Relaxed surfaces of LaNb2O6 (Pnma)

Miller indices refer to the conventional cell with roughly a = 11.1 Å, b = 7.7 Å, c = 5.5 Å. A slab's termination, or an adsorbate's site, needn't be the most stable one. Unless it was free, the lattice is the bulk crystal's, which may come from another functional.

A (201) slab (12 La, 24 Nb and 72 O atoms, net moment 5.4 μB), relaxed in r2SCAN with the first 40 atoms held:
108
Lattice="7.735 0 0 0 15.6437 0 0 0 27.0844" pbc="T T F"
O 4.258 6.613 11.446
O 7.345 6.613 11.446
O 0.39 12.827 11.729
O 3.477 12.827 11.729
O 5.801 11.242 12.028
O 1.934 15.159 12.034
La 1.934 2.043 12.085
Nb 0.029 14.648 12.26
Nb 3.839 14.648 12.26
Nb 3.896 11.031 12.545
Nb 7.706 11.031 12.545
O 5.801 14.318 12.574
O 0.39 4.029 12.734
O 3.477 4.029 12.734
O 4.141 9.039 12.671
O 7.461 9.039 12.671
O 4.141 1.063 12.829
O 7.461 1.063 12.829
O 1.934 10.726 12.884
La 5.801 7.321 13.412
La 1.934 8.323 13.672
O 5.801 4.917 14.2
O 4.258 11.615 14.35
O 7.345 11.615 14.35
O 0.274 14.581 14.255
O 3.594 14.581 14.255
O 0.274 6.605 14.413
O 3.594 6.605 14.413
O 1.934 1.325 14.51
Nb 0.029 4.613 14.539
Nb 3.839 4.613 14.539
Nb 3.896 0.996 14.824
Nb 7.706 0.996 14.824
La 5.801 13.6 15
O 5.801 0.485 15.05
O 1.934 4.402 15.056
O 4.258 2.817 15.355
O 7.345 2.817 15.355
O 0.39 9.03 15.639
O 3.477 9.03 15.639
O 0.282 0.772 7.619
O 3.585 0.772 7.619
O 1.934 3.212 7.96
O 5.801 14.888 8.268
Nb 0.069 2.549 8.422
Nb 3.798 2.549 8.422
La 1.934 5.787 8.353
O 5.801 2.423 8.602
O 4.03 12.873 8.728
O 7.573 12.873 8.728
Nb 3.925 14.841 8.678
Nb 7.677 14.841 8.678
O 0.471 7.713 8.908
O 3.396 7.713 8.908
O 3.986 4.755 8.968
O 7.616 4.755 8.968
O 1.934 14.511 8.991
La 5.801 11.377 9.652
La 1.934 12.196 9.791
O 5.801 8.804 10.21
O 0.279 2.703 10.417
O 3.589 2.703 10.417
O 0.246 10.434 10.439
O 3.622 10.434 10.439
Nb 0.036 8.389 10.513
Nb 3.832 8.389 10.513
O 4.254 15.415 10.467
O 7.348 15.415 10.467
O 1.934 5.178 10.632
Nb 3.916 4.79 10.868
Nb 7.686 4.79 10.868
La 5.801 1.768 11.106
O 5.801 4.286 11.133
O 1.934 8.289 11.181
O 5.801 7.355 15.903
O 1.934 11.357 15.951
La 1.934 13.876 15.979
Nb 0.049 10.854 16.216
Nb 3.819 10.854 16.216
O 5.801 10.466 16.453
O 0.387 0.229 16.617
O 3.481 0.229 16.617
O 4.113 5.21 16.646
O 7.489 5.21 16.646
Nb 3.903 7.255 16.572
Nb 7.699 7.255 16.572
O 4.146 12.941 16.667
O 7.456 12.941 16.667
O 1.934 6.84 16.874
La 5.801 3.448 17.294
La 1.934 4.267 17.433
O 5.801 1.132 18.094
O 0.119 10.889 18.116
O 3.749 10.889 18.116
O 4.339 7.931 18.177
O 7.264 7.931 18.177
Nb 0.058 0.802 18.407
Nb 3.81 0.802 18.407
O 0.162 2.77 18.356
O 3.705 2.77 18.356
O 1.934 13.22 18.482
La 5.801 9.856 18.731
Nb 3.937 13.095 18.662
Nb 7.666 13.095 18.662
O 1.934 0.755 18.817
O 5.801 12.431 19.124
O 4.15 14.872 19.465
O 7.453 14.872 19.465

A (110) slab (8 La, 16 Nb and 48 O atoms, net moment 3.3 μB), relaxed in r2SCAN:
72
Lattice="5.4495 0 0 0 13.6296 0 0 0 28.5259" pbc="T T F"
O 2.642 4.015 7.546
O 4.452 11.464 8.39
O 1.33 1.34 8.69
O 3.54 7.106 8.751
Nb 2.414 3.079 8.978
O 1.662 9.299 8.998
O 3.886 1.725 9.127
La 2.87 13.173 9.072
Nb 0.076 10.471 9.46
O 0.585 3.422 9.737
La 5.043 5.568 9.679
Nb 2.768 8.175 10.005
O 1.356 11.79 10.082
Nb 0.032 1.566 10.263
O 4.536 9.098 10.345
O 3.025 4.356 10.369
O 1.391 6.894 10.664
O 4.445 13.417 10.849
O 1.448 0.553 11.177
O 3.906 6.729 11.426
O 2.259 9.284 11.793
Nb 0.311 12.233 11.792
O 4.737 2.327 11.876
Nb 2.485 5.51 12.042
O 0.643 4.761 12.163
La 0.204 8.196 12.513
O 4.78 10.716 12.68
O 2.101 11.953 12.703
La 3.045 0.708 12.922
O 3.376 4.324 13.287
Nb 2.968 10.34 13.313
Nb 5.229 3.577 13.415
O 2.035 6.769 13.476
O 5.219 13.357 13.526
O 1.243 2.284 13.89
O 3.957 8.642 14.168
O 1.493 9.378 14.358
O 4.207 2.106 14.636
O 0.231 4.662 15
O 3.414 11.251 15.05
Nb 0.22 0.813 15.111
O 2.073 0.066 15.239
Nb 2.482 7.679 15.212
La 2.405 3.682 15.604
O 3.349 6.066 15.823
O 0.669 7.303 15.846
La 5.246 9.824 16.013
O 4.806 13.259 16.363
Nb 2.965 12.509 16.484
O 0.713 2.062 16.649
Nb 5.138 5.787 16.734
O 3.19 8.735 16.733
O 1.544 11.291 17.1
O 4.001 3.837 17.349
O 1.005 4.603 17.677
O 4.058 11.125 17.862
O 2.424 0.034 18.156
O 0.913 8.921 18.181
Nb 5.417 2.824 18.263
O 4.094 6.23 18.444
Nb 2.682 9.844 18.521
O 4.864 0.968 18.789
La 0.407 12.452 18.847
Nb 5.374 7.548 19.065
O 1.563 2.665 19.399
Nb 3.035 1.31 19.548
La 2.58 4.847 19.454
O 3.788 8.72 19.528
O 4.12 3.05 19.836
O 1.91 10.913 19.775
O 0.998 6.555 20.136
O 2.807 0.374 20.979

A (101) slab (12 La, 24 Nb and 72 O atoms, net moment 5.1 μB), relaxed in r2SCAN:
108
Lattice="7.735 0 0 0 12.4753 0 0 0 30.413" pbc="T T F"
La 1.934 7.741 8.193
O 0.446 3.498 8.37
O 3.421 3.498 8.37
La 1.934 1.546 8.498
O 1.934 11.459 8.795
O 0.273 6.436 9.022
O 3.595 6.436 9.022
O 0.325 9.133 9.129
O 3.543 9.133 9.129
O 3.997 0.722 9.377
O 7.606 0.722 9.377
Nb 0.053 11.055 9.534
Nb 3.814 11.055 9.534
O 5.801 4.762 9.631
Nb 0.017 4.612 9.709
Nb 3.851 4.612 9.709
O 5.801 10.903 9.717
O 5.801 7.996 10.283
O 1.934 4.686 10.456
Nb 3.962 7.797 10.693
Nb 7.641 7.797 10.693
O 1.934 1.595 10.84
O 1.934 7.733 10.92
Nb 3.92 1.345 11.209
Nb 7.682 1.345 11.209
O 4.234 3.241 11.212
O 7.369 3.241 11.212
O 0.278 11.693 11.404
O 3.59 11.693 11.404
O 5.801 0.905 11.577
O 4.111 6.059 11.579
O 7.491 6.059 11.579
O 4.215 8.87 12.348
O 7.388 8.87 12.348
La 5.801 10.912 12.344
La 5.801 4.593 12.719
La 1.934 5.605 12.679
O 0.408 1.207 13.192
O 3.459 1.207 13.192
La 1.934 11.601 13.228
O 1.934 9.151 13.915
O 0.282 4.185 13.966
O 3.586 4.185 13.966
O 4.141 10.878 14.206
O 7.462 10.878 14.206
O 5.801 2.525 14.26
Nb 0.035 8.743 14.275
Nb 3.832 8.743 14.275
O 0.395 6.857 14.409
O 3.472 6.857 14.409
Nb 0.026 2.332 14.695
Nb 3.841 2.332 14.695
O 5.801 8.537 14.682
O 5.801 5.423 15.14
O 1.934 2.291 15.273
Nb 3.894 5.382 15.718
Nb 7.709 5.382 15.718
O 1.934 11.653 15.731
O 4.263 0.857 16.004
O 7.34 0.857 16.004
Nb 3.903 11.446 16.138
Nb 7.7 11.446 16.138
O 1.934 5.19 16.153
O 0.274 9.312 16.207
O 3.594 9.312 16.207
O 4.149 3.529 16.447
O 7.453 3.529 16.447
O 5.801 11.039 16.498
O 4.276 6.507 17.22
O 7.327 6.507 17.22
La 5.801 8.589 17.185
La 5.801 2.109 17.734
La 1.934 3.121 17.694
La 1.934 9.277 18.069
O 0.347 11.319 18.065
O 3.52 11.319 18.065
O 0.244 1.655 18.834
O 3.624 1.655 18.834
O 1.934 6.809 18.836
O 4.145 8.497 19.009
O 7.457 8.497 19.009
O 0.366 4.474 19.201
O 3.501 4.474 19.201
Nb 0.053 6.369 19.204
Nb 3.815 6.369 19.204
O 5.801 12.457 19.493
O 5.801 6.12 19.573
Nb 0.094 12.393 19.72
Nb 3.773 12.393 19.72
O 5.801 3.028 19.957
O 1.934 12.193 20.129
Nb 3.884 3.102 20.704
Nb 7.718 3.102 20.704
O 1.934 9.287 20.696
O 1.934 2.953 20.782
Nb 3.921 9.134 20.879
Nb 7.682 9.134 20.879
O 0.13 6.992 21.036
O 3.738 6.992 21.036
O 4.192 11.057 21.284
O 7.41 11.057 21.284
O 4.14 1.278 21.391
O 7.462 1.278 21.391
O 5.801 8.731 21.618
La 5.801 6.168 21.915
O 4.314 4.216 22.043
O 7.289 4.216 22.043
La 5.801 12.449 22.22

A (100) slab (4 La, 8 Nb and 24 O atoms, net moment 2.4 μB), relaxed in r2SCAN with the first 12 atoms held:
36
Lattice="5.4495 0 0 0 7.735 0 0 0 25.9139" pbc="T T F"
O 4.788 4.258 11.554
O 4.788 7.345 11.554
Nb 2.951 0.029 12.274
Nb 2.951 3.839 12.274
O 2.496 5.801 12.257
O 3.469 1.934 12.483
La 0.256 5.801 13.431
O 1.473 0.274 13.615
O 1.473 3.594 13.615
O 3.977 4.141 14.147
O 3.977 7.461 14.147
La 5.194 1.934 14.332
O 1.299 0.187 8.178
O 1.299 3.681 8.178
La 2.429 5.801 8.211
O 4.009 4.136 8.684
O 4.009 7.467 8.684
La 2.783 1.934 8.934
Nb 0.111 3.885 9.734
O 0.676 5.801 9.693
Nb 0.111 7.718 9.734
O 5.145 1.934 9.809
O 1.956 0.419 10.718
O 1.956 3.448 10.718
O 1.962 5.801 15.322
O 2.924 1.934 15.443
Nb 2.486 3.893 15.503
Nb 2.486 7.71 15.503
O 0.668 0.406 16.215
O 0.668 3.462 16.215
O 3.474 4.089 17.115
O 3.474 7.513 17.115
Nb 5.206 0.01 17.868
Nb 5.206 3.858 17.868
O 0.048 5.801 18.245
O 5.171 1.934 18.415

A (301) slab (16 La, 32 Nb and 96 O atoms, net moment 2.4 μB), relaxed in r2SCAN with the first 62 atoms held:
144
Lattice="7.735 0 0 0 19.8296 0 0 0 27.9809" pbc="T T F"
O 0.39 12.933 11.658
O 3.477 12.933 11.658
O 4.141 9.033 11.834
O 7.461 9.033 11.834
La 5.801 17.539 11.932
O 1.934 1.108 12.116
Nb 3.896 11.011 12.104
Nb 7.706 11.011 12.104
La 5.801 7.203 12.222
Nb 3.896 0.723 12.36
Nb 7.706 0.723 12.36
O 1.934 10.645 12.376
O 1.934 15.159 12.416
O 5.801 0.178 12.48
O 5.801 4.691 12.521
Nb 0.029 14.613 12.537
Nb 3.839 14.613 12.537
La 1.934 8.134 12.675
Nb 0.029 4.326 12.793
Nb 3.839 4.326 12.793
O 5.801 14.228 12.78
La 1.934 17.627 12.964
O 0.274 6.304 13.063
O 3.594 6.304 13.063
O 4.258 2.404 13.239
O 7.345 2.404 13.239
O 1.934 4.017 13.258
O 4.141 16.519 13.501
O 7.461 16.519 13.501
O 4.258 11.227 13.988
O 7.345 11.227 13.988
O 0.39 19.446 13.993
O 3.477 19.446 13.993
O 0.274 14.154 14.48
O 3.594 14.154 14.48
O 5.801 6.827 14.723
O 0.39 8.44 14.742
O 3.477 8.44 14.742
O 4.141 4.54 14.918
O 7.461 4.54 14.918
La 5.801 13.046 15.016
Nb 3.896 6.518 15.188
Nb 7.706 6.518 15.188
O 1.934 16.445 15.2
La 5.801 2.71 15.306
Nb 3.896 16.06 15.444
Nb 7.706 16.06 15.444
O 1.934 6.153 15.46
O 1.934 10.666 15.5
O 5.801 0.198 15.605
Nb 0.029 10.12 15.621
Nb 3.839 10.12 15.621
O 5.801 15.515 15.565
La 1.934 3.641 15.759
O 5.801 9.735 15.865
Nb 0.029 19.663 15.877
Nb 3.839 19.663 15.877
La 1.934 13.134 16.049
O 0.274 1.811 16.147
O 3.594 1.811 16.147
O 4.258 17.741 16.323
O 7.345 17.741 16.323
O 4.3 0.331 8.008
O 7.302 0.331 8.008
O 0.208 3.35 8.301
O 3.66 3.35 8.301
O 0.307 17.295 8.534
O 3.561 17.295 8.534
O 5.801 15.628 8.64
O 4.031 13.554 8.691
O 7.572 13.554 8.691
La 5.801 2.074 8.76
O 1.934 5.397 9.028
Nb 3.929 15.457 9.062
Nb 7.674 15.457 9.062
O 5.801 9.345 9.214
O 5.801 4.576 9.266
Nb 0.041 4.965 9.254
Nb 3.827 4.965 9.254
La 5.801 11.902 9.327
O 1.934 15.089 9.275
Nb 0.005 19.012 9.319
Nb 3.863 19.012 9.319
O 1.934 19.561 9.35
La 1.934 2.122 9.67
O 4.3 6.861 9.721
O 7.303 6.861 9.721
La 1.934 12.657 9.654
Nb 3.906 8.773 9.793
Nb 7.697 8.773 9.793
O 5.801 18.603 9.771
O 1.934 8.539 10.001
O 0.224 10.909 9.986
O 3.643 10.909 9.986
O 4.131 1.195 10.469
O 7.472 1.195 10.469
O 0.396 4.111 10.924
O 3.472 4.111 10.924
O 4.259 15.688 10.907
O 7.344 15.688 10.907
O 0.248 18.639 11.418
O 3.62 18.639 11.418
O 5.801 11.39 11.634
O 1.934 19.284 16.347
O 4.115 12.035 16.563
O 7.487 12.035 16.563
O 4.263 6.732 17.057
O 7.339 6.732 17.057
O 0.391 14.985 17.074
O 3.476 14.985 17.074
O 0.263 9.649 17.512
O 3.604 9.649 17.512
O 5.801 2.305 17.98
O 4.092 19.765 17.995
O 7.511 19.765 17.995
Nb 0.038 2.071 18.187
Nb 3.829 2.071 18.187
O 1.934 12.07 18.21
O 0.432 3.983 18.26
O 3.435 3.983 18.26
La 5.801 8.722 18.311
La 5.801 18.017 18.327
O 5.801 11.112 18.63
Nb 3.908 5.879 18.727
Nb 7.694 5.879 18.727
O 1.934 6.268 18.714
Nb 3.873 11.662 18.662
Nb 7.73 11.662 18.662
O 5.801 15.585 18.706
La 1.934 18.771 18.654
O 1.934 1.499 18.767
Nb 0.061 15.216 18.919
Nb 3.806 15.216 18.919
O 5.801 5.447 18.953
La 1.934 8.77 19.221
O 1.934 15.045 19.341
O 0.163 17.119 19.29
O 3.704 17.119 19.29
O 4.174 13.379 19.447
O 7.428 13.379 19.447
O 4.075 7.493 19.68
O 7.527 7.493 19.68
O 0.433 10.513 19.973
O 3.435 10.513 19.973
